Relaxed crystal structures

Ba2YRuO6 (Fm-3m), relaxed in PBE:
{"group": "Fm-3m", "cell": {"a": 8.399}, "sites": [["Ba", "8c", 0.25, 0.25, 0.25], ["Y", "4a", 0, 0, 0], ["Ru", "4b", 0.5, 0.5, 0.5], ["O", "24e", 0.2654, 0, 0]]}

Ba2YTaO6 (Fm-3m), relaxed in PBE:
{"group": "Fm-3m", "cell": {"a": 8.511}, "sites": [["Ba", "8c", 0.25, 0.25, 0.25], ["Y", "4a", 0, 0, 0], ["Ta", "4b", 0.5, 0.5, 0.5], ["O", "24e", 0.264, 0, 0]]}

Sr2AlTaO6 (Fm-3m), relaxed in PBE:
{"group": "Fm-3m", "cell": {"a": 7.854}, "sites": [["Sr", "8c", 0.25, 0.25, 0.25], ["Al", "4a", 0, 0, 0], ["Ta", "4b", 0.5, 0.5, 0.5], ["O", "24e", 0.246, 0, 0]]}
